Relaxed structures: Rb5Cl4I

In Rb5Cl4I at 1.5 GPa, every Cl atom was replaced by F or Br. Each began in the structure of Rb5Cl4I, and the atoms and the lattice relaxed at 1.5 GPa within its symmetry.

Rb5Cl4I (P4/mmm), at 1.5 GPa, relaxed in PBE (VASP):
{"group": "P4/mmm", "cell": {"a": 9.34, "c": 4.106}, "sites": [["Cl", "4l", 0, 0.2996, 0], ["I", "1c", 0.5, 0.5, 0], ["Rb", "1b", 0, 0, 0.5], ["Rb", "4o", 0.1806, 0.5, 0.5]]}

Rb5F4I (P4/mmm), at 1.5 GPa, relaxed in PBE (VASP):
{"group": "P4/mmm", "cell": {"a": 8.785, "c": 3.716}, "sites": [["F", "4l", 0, 0.3196, 0], ["I", "1c", 0.5, 0.5, 0], ["Rb", "1b", 0, 0, 0.5], ["Rb", "4o", 0.1696, 0.5, 0.5]]}

Rb5Br4I (P4/mmm), at 1.5 GPa, relaxed in PBE (VASP):
{"group": "P4/mmm", "cell": {"a": 9.605, "c": 4.245}, "sites": [["Br", "4l", 0, 0.2969, 0], ["I", "1c", 0.5, 0.5, 0], ["Rb", "1b", 0, 0, 0.5], ["Rb", "4o", 0.1858, 0.5, 0.5]]}
